Relaxed structures: Ba2LaTi2O7

One point defect at a time was put into Ba2LaTi2O7: O vacancy (site 2 of 3); H interstitial; C interstitial. The perfect cell has 24 atoms. Its lattice was held, and the atoms relaxed.

Ba2LaTi2O7 (I4/mmm), relaxed in r2SCAN:
{"group": "I4/mmm", "cell": {"a": 3.978, "c": 21.115}, "sites": [["Ba", "4e", 0, 0, 0.183], ["La", "2a", 0, 0, 0], ["O", "2b", 0, 0, 0.5], ["O", "4e", 0, 0, 0.3132], ["O", "8g", 0, 0.5, 0.0873], ["Ti", "4e", 0, 0, 0.4068]]}

A neutral O vacancy (site 2 of 3) in Ba2LaTi2O7 (I4/mmm), 24-atom cell, relaxed in r2SCAN:
23
Lattice="3.9784 3.9784 0 3.9784 -3.9784 0 -1.9892 1.9892 -10.5575" pbc="T T T"
O 3.978 0 -10.551
O 0 0 -10.535
La 1.989 1.989 -10.543
O 1.987 0 -8.712
O 0 1.987 -8.712
O 3.978 1.991 -8.712
O 1.991 3.978 -8.712
Ti 0 0 -8.572
Ti 3.978 0 -8.603
Ba 1.989 -1.989 -6.757
Ba 1.989 1.989 -6.669
O 0 0 -6.606
O 3.978 0 -6.612
O 1.989 1.989 -3.964
Ba 0 0 -3.865
Ba 3.978 0 -3.869
Ti 1.989 1.989 -1.974
Ti 1.989 -1.989 -1.881
O 3.974 -1.99 -1.858
O 1.988 -0.004 -1.858
O 5.969 0.004 -1.858
O 3.983 1.99 -1.858
La 0 0 -0.004

A neutral O vacancy (site 2 of 3) in Ba2LaTi2O7 (I4/mmm), 24-atom cell, relaxed in PBEsol:
23
Lattice="3.9513 3.9513 0 3.9513 -3.9513 0 -1.9756 1.9756 -10.4618" pbc="T T T"
O 3.951 0 -10.456
La 1.976 1.976 -10.45
O 0 0 -10.441
O 1.973 -0.001 -8.626
O -0.001 1.973 -8.626
O 3.952 1.978 -8.626
O 1.978 3.952 -8.626
Ti 0 0 -8.486
Ti 3.951 0 -8.522
Ba 1.976 -1.976 -6.696
Ba 1.976 1.976 -6.609
O 0 0 -6.523
O 3.951 0 -6.528
O 1.976 1.976 -3.95
Ba 0 0 -3.832
Ba 3.951 0 -3.837
Ti 1.976 1.976 -1.963
Ti 1.976 -1.976 -1.865
O 3.947 -1.976 -1.851
O 1.975 -0.004 -1.851
O 5.928 0.004 -1.851
O 3.955 1.976 -1.851
La 0 0 -0.007

A neutral H interstitial in Ba2LaTi2O7 (I4/mmm), 24-atom cell, relaxed in r2SCAN:
{"group": "C222", "cell": {"a": 5.626, "b": 21.115, "c": 5.626}, "sites": [["Ba", "8l", 0.2454, 0.4346, 0.7558], ["H", "2b", 0, 0.5, 0], ["La", "4k", 0.25, 0.25, 0.7582], ["O", "4g", 0, 0.158, 0], ["O", "4g", 0, 0.3431, 0], ["O", "4h", 0, 0.1738, 0.5], ["O", "4h", 0, 0.3311, 0.5], ["O", "4k", 0.25, 0.25, 0.2042], ["O", "8l", 0.2321, 0.0684, 0.2821], ["Ti", "8l", 0.2472, 0.1566, 0.2516]]}

A neutral H interstitial in Ba2LaTi2O7 (I4/mmm), 24-atom cell, relaxed in PBEsol:
{"group": "C222", "cell": {"a": 5.588, "b": 20.924, "c": 5.588}, "sites": [["Ba", "8l", 0.2457, 0.4346, 0.7555], ["H", "2b", 0, 0.5, 0], ["La", "4k", 0.25, 0.25, 0.7583], ["O", "4g", 0, 0.1574, 0], ["O", "4g", 0, 0.3435, 0], ["O", "4h", 0, 0.1741, 0.5], ["O", "4h", 0, 0.3309, 0.5], ["O", "4k", 0.25, 0.25, 0.2018], ["O", "8l", 0.2322, 0.0673, 0.2827], ["Ti", "8l", 0.2473, 0.1562, 0.2516]]}

A neutral C interstitial in Ba2LaTi2O7 (I4/mmm), 24-atom cell, relaxed in r2SCAN:
25
Lattice="3.9784 3.9784 0 3.9784 -3.9784 0 -1.9892 1.9892 -10.5575" pbc="T T T"
O 2.031 4.017 -9.056
O 0.026 1.964 -8.979
O 3.958 2.015 -8.885
O 1.944 0.003 -8.766
Ti 0.001 0.047 -8.718
Ti 3.991 0.009 -8.624
Ba 2.09 1.952 -6.802
Ba 5.881 2.009 -6.836
O 3.885 3.949 -6.841
C 4.041 -0.295 -6.747
O 3.985 -1.25 -5.757
Ba -0.01 0.271 -4.103
O 2.172 2.064 -3.928
O 5.766 2.122 -3.939
Ba 3.989 0.194 -3.843
O 3.969 -1.881 -2.136
Ti 1.985 -1.831 -2.076
Ti 2.015 2.139 -2.054
O 5.999 0.077 -1.971
O 1.968 0.074 -1.914
O 3.976 2.076 -1.712
O 2.219 -2.017 -0.16
O 5.693 -1.951 -0.153
La 3.987 -3.834 -0.104
La 4.01 0.013 -0.054

A neutral C interstitial in Ba2LaTi2O7 (I4/mmm), 24-atom cell, relaxed in PBEsol:
25
Lattice="3.9513 3.9513 0 3.9513 -3.9513 0 -1.9756 1.9756 -10.4618" pbc="T T T"
O 2.012 3.988 -8.977
O 0.028 1.957 -8.884
O 3.934 1.998 -8.807
O 1.938 0.002 -8.661
Ti 0.001 0.049 -8.635
Ti 3.961 0.013 -8.563
Ba 5.836 1.996 -6.778
O 3.848 3.915 -6.754
C 4.015 -0.308 -6.668
Ba 2.084 1.942 -6.748
O 3.961 -1.252 -5.691
Ba -0.011 0.259 -4.063
O 2.173 2.062 -3.916
O 5.716 2.11 -3.93
Ba 3.96 0.199 -3.795
O 3.947 -1.861 -2.131
Ti 1.966 -1.833 -2.066
Ti 1.993 2.111 -2.047
O 1.952 0.086 -1.905
O 5.96 0.088 -1.946
O 3.951 2.064 -1.68
O 2.234 -1.983 -0.153
La 3.958 -3.81 -0.116
O 5.635 -1.941 -0.139
La 3.972 0.001 -0.066
